Relaxed structures: Pnma Ni3B(010) on Fm-3m Cu(111)

1 cell of Ni3B(010) on 4 of Cu(111), with [001] along [1-21]; the film is strained by +1.0% and −1.8% in the plane and +0.6% along its normal. The learned potential PET-MAD placed the film on the substrate, for up to three pairs of terminations. DFT then relaxed up to 6 Å on each side of the interface, with the rest of the substrate held and the rest of the film rigid, and the same atoms of each slab alone.

The interface (8 B, 24 Cu and 24 Ni atoms), relaxed in r2SCAN+rVV10:
56
Lattice="0 4.3716 0 -5.0479 0 0 0 0 38.4" pbc="T T F"
Cu -3.785 0.724 7.362
Cu -1.261 0.724 7.362
Cu -5.047 2.909 7.362
Cu -2.523 2.909 7.362
Cu -2.524 1.452 9.389
Cu 0 1.452 9.389
Cu -3.786 3.638 9.389
Cu -1.262 3.638 9.389
Cu -5.043 0.002 11.422
Cu -2.519 0.002 11.422
Cu -3.781 2.188 11.422
Cu -1.257 2.188 11.422
Cu -3.782 0.744 13.474
Cu -1.258 0.739 13.479
Cu -2.523 2.924 13.47
Cu -0.002 2.923 13.466
Cu -5.045 1.467 15.534
Cu -2.513 1.466 15.541
Cu -3.794 3.645 15.497
Cu -1.268 3.636 15.519
Cu -2.56 4.348 17.532
Cu -0.016 4.359 17.528
Cu -3.761 2.225 17.574
Cu -1.227 2.199 17.643
Ni -1.343 0.569 19.464
Ni -3.874 0.786 19.458
Ni -2.394 2.779 19.791
Ni -4.915 2.977 19.763
B -3.646 2.066 21.17
B -1.115 3.693 21.165
Ni -2.867 0.211 21.427
Ni -0.35 1.199 21.418
Ni -2.13 2.475 22.443
Ni -4.652 3.305 22.438
Ni -1.424 0.278 23.368
Ni -3.955 1.133 23.367
B -2.439 1.536 24.566
Ni -0.64 2.38 24.566
Ni -3.161 3.405 24.566
B -4.958 4.239 24.566
Ni -1.418 0.295 25.803
Ni -3.944 1.108 25.804
Ni -2.102 2.474 26.618
Ni -4.629 3.288 26.619
B -3.614 2.039 27.834
B -1.092 3.727 27.834
Ni -2.886 0.192 27.863
Ni -0.359 1.201 27.864
Ni -2.116 2.467 29.059
Ni -4.641 3.297 29.058
Ni -1.445 0.275 29.984
Ni -3.969 1.117 29.981
B -2.423 1.631 30.952
B -4.945 4.134 30.952
Ni -0.645 2.354 31.104
Ni -3.169 3.409 31.106

The strained slab of Pnma Ni3B(010) alone (8 B and 24 Ni atoms), relaxed in r2SCAN+rVV10:
32
Lattice="0 4.3716 0 -5.0479 0 0 0 0 25.6" pbc="T T F"
Ni -1.422 0.353 6.933
Ni -3.945 1.068 6.933
Ni -2.126 2.531 7.528
Ni -4.651 3.263 7.528
Ni -2.912 0.171 8.845
Ni -0.388 1.25 8.844
B -3.615 2.07 8.774
B -1.091 3.723 8.775
Ni -2.13 2.496 10.052
Ni -4.654 3.295 10.051
Ni -1.425 0.311 10.865
Ni -3.952 1.11 10.865
B -2.448 1.541 12.097
Ni -0.648 2.385 12.098
Ni -3.169 3.411 12.098
B -4.967 4.244 12.098
Ni -1.427 0.301 13.335
Ni -3.952 1.113 13.336
Ni -2.11 2.48 14.15
Ni -4.638 3.294 14.151
Ni -2.894 0.197 15.394
Ni -0.368 1.207 15.396
B -3.623 2.045 15.366
B -1.1 3.732 15.366
Ni -2.125 2.472 16.591
Ni -4.649 3.302 16.59
Ni -1.453 0.281 17.515
Ni -3.977 1.123 17.513
B -2.431 1.636 18.484
B -4.954 4.139 18.484
Ni -0.653 2.36 18.636
Ni -3.178 3.414 18.637

The interface (8 B, 24 Cu and 24 Ni atoms), relaxed in r2SCAN+rVV10:
56
Lattice="0 4.3716 0 -5.0479 0 0 0 0 38.4" pbc="T T F"
Cu -3.785 0.724 7.176
Cu -1.261 0.724 7.176
Cu -5.047 2.909 7.176
Cu -2.523 2.909 7.176
Cu -2.524 1.452 9.203
Cu 0 1.452 9.203
Cu -3.786 3.638 9.203
Cu -1.262 3.638 9.203
Cu -5.043 0.002 11.236
Cu -2.519 0.002 11.236
Cu -3.781 2.188 11.236
Cu -1.257 2.188 11.236
Cu -3.782 0.726 13.232
Cu -1.258 0.72 13.242
Cu -2.506 2.957 13.342
Cu -5.036 2.953 13.357
Cu -0.007 1.349 15.2
Cu -2.532 1.389 15.189
Cu -3.734 3.638 15.52
Cu -1.207 3.515 15.654
Cu -1.331 1.176 17.183
Cu -3.846 1.845 17.163
Cu -2.102 3.354 18.098
Cu -4.619 4.045 18.053
Ni -0.22 1.924 19.144
Ni -2.758 1.125 19.151
Ni -3.517 3.24 20.253
Ni -0.991 4.196 20.251
B -4.255 0.706 20.372
B -1.73 2.357 20.356
Ni -2.736 1.144 21.578
Ni -0.217 1.93 21.576
Ni -2.039 3.334 22.344
Ni -4.562 4.112 22.345
B -3.067 0.186 23.594
Ni -1.257 1.016 23.607
Ni -3.781 2.06 23.609
B -0.544 2.889 23.593
Ni -2.047 3.318 24.83
Ni -4.573 4.131 24.831
Ni -2.731 1.125 25.644
Ni -0.21 1.939 25.646
B -4.239 0.698 26.876
B -1.716 2.37 26.878
Ni -3.517 3.203 26.86
Ni -0.991 4.234 26.862
Ni -2.732 1.126 28.115
Ni -0.208 1.939 28.114
Ni -2.051 3.305 28.876
Ni -4.574 4.13 28.878
B -3.05 0.17 30.108
B -0.526 2.89 30.105
Ni -1.261 1.056 30.195
Ni -3.786 2.005 30.195
Ni -2.032 3.341 31.273
Ni -4.56 4.094 31.274

The strained slab of Pnma Ni3B(010) alone (8 B and 24 Ni atoms), relaxed in r2SCAN+rVV10:
32
Lattice="0 4.3716 0 -5.0479 0 0 0 0 25.6" pbc="T T F"
Ni -2.75 1.165 6.735
Ni -0.226 1.932 6.735
Ni -3.522 3.258 7.833
Ni -0.998 4.211 7.833
B -4.256 0.719 7.897
B -1.732 2.378 7.897
Ni -2.733 1.148 9.142
Ni -0.208 1.95 9.142
Ni -2.041 3.335 9.914
Ni -4.565 4.134 9.914
B -3.063 0.195 11.157
Ni -1.256 1.031 11.165
Ni -3.78 2.067 11.168
B -0.538 2.902 11.157
Ni -2.045 3.329 12.393
Ni -4.571 4.142 12.394
Ni -2.729 1.137 13.207
Ni -0.208 1.951 13.209
B -4.237 0.709 14.439
B -1.714 2.381 14.441
Ni -3.514 3.215 14.423
Ni -0.989 4.246 14.425
Ni -2.73 1.137 15.678
Ni -0.206 1.951 15.678
Ni -2.049 3.317 16.439
Ni -4.572 4.142 16.441
B -3.048 0.182 17.672
B -0.524 2.902 17.668
Ni -1.259 1.068 17.758
Ni -3.783 2.016 17.758
Ni -2.03 3.352 18.836
Ni -4.558 4.106 18.837

The interface (8 B, 24 Cu and 24 Ni atoms), relaxed in r2SCAN+rVV10:
56
Lattice="0 4.3716 0 -5.0479 0 0 0 0 38.4" pbc="T T F"
Cu -3.785 0.724 7.383
Cu -1.261 0.724 7.383
Cu -5.047 2.909 7.383
Cu -2.523 2.909 7.383
Cu -2.524 1.452 9.411
Cu 0 1.452 9.411
Cu -3.786 3.638 9.411
Cu -1.262 3.638 9.411
Cu -5.043 0.002 11.443
Cu -2.519 0.002 11.443
Cu -3.781 2.188 11.443
Cu -1.257 2.188 11.443
Cu -3.786 0.725 13.485
Cu -1.262 0.736 13.461
Cu -5.03 2.932 13.52
Cu -2.516 2.932 13.512
Cu -2.529 1.421 15.487
Cu -0.027 1.423 15.489
Cu -1.229 3.679 15.56
Cu -3.745 3.639 15.659
Cu -1.344 2.226 17.439
Cu -3.873 1.917 17.452
Cu -2.327 0.058 17.851
Cu -4.856 4.1 17.898
B -3.634 0.771 19.428
Ni -2.895 2.62 19.447
B -1.115 3.414 19.441
Ni -0.37 1.571 19.457
Ni -2.114 0.331 20.565
Ni -4.634 3.863 20.569
Ni -3.936 1.676 21.454
Ni -1.414 2.52 21.454
Ni -0.633 0.425 22.646
Ni -3.157 3.773 22.647
B -2.432 1.265 22.685
B -4.956 2.932 22.683
Ni -3.942 1.697 23.912
Ni -1.417 2.502 23.912
Ni -2.113 0.321 24.713
Ni -4.634 3.878 24.712
B -3.621 0.748 25.95
Ni -0.371 1.581 25.95
Ni -2.89 2.607 25.95
B -1.09 3.451 25.95
Ni -2.11 0.319 27.178
Ni -4.631 3.872 27.179
Ni -3.947 1.686 27.985
Ni -1.423 2.505 27.985
Ni -0.637 0.451 29.187
B -2.457 1.27 29.249
B -4.979 2.923 29.247
Ni -3.159 3.741 29.186
Ni -3.941 1.739 30.508
Ni -1.417 2.46 30.507
Ni -2.127 0.268 31.085
Ni -4.651 3.93 31.084

The strained slab of Pnma Ni3B(010) alone (8 B and 24 Ni atoms), relaxed in r2SCAN+rVV10:
32
Lattice="0 4.3716 0 -5.0479 0 0 0 0 25.6" pbc="T T F"
Ni -0.367 1.563 6.964
Ni -2.891 2.631 6.965
B -3.618 0.844 7.078
B -1.094 3.35 7.078
Ni -2.072 0.334 8.063
Ni -4.596 3.861 8.063
Ni -3.925 1.677 8.998
Ni -1.401 2.518 8.998
Ni -0.625 0.423 10.184
B -2.428 1.26 10.237
B -4.951 2.936 10.236
Ni -3.148 3.773 10.183
Ni -3.941 1.696 11.458
Ni -1.415 2.501 11.458
Ni -2.109 0.319 12.255
Ni -4.63 3.877 12.254
B -3.617 0.747 13.493
Ni -0.367 1.579 13.493
Ni -2.886 2.606 13.493
B -1.086 3.449 13.492
Ni -2.106 0.317 14.72
Ni -4.627 3.87 14.722
Ni -3.943 1.685 15.527
Ni -1.419 2.503 15.527
Ni -0.633 0.45 16.729
Ni -3.155 3.74 16.728
B -2.453 1.269 16.791
B -4.975 2.922 16.789
Ni -1.413 2.459 18.049
Ni -3.937 1.738 18.051
Ni -2.123 0.267 18.627
Ni -4.647 3.929 18.626
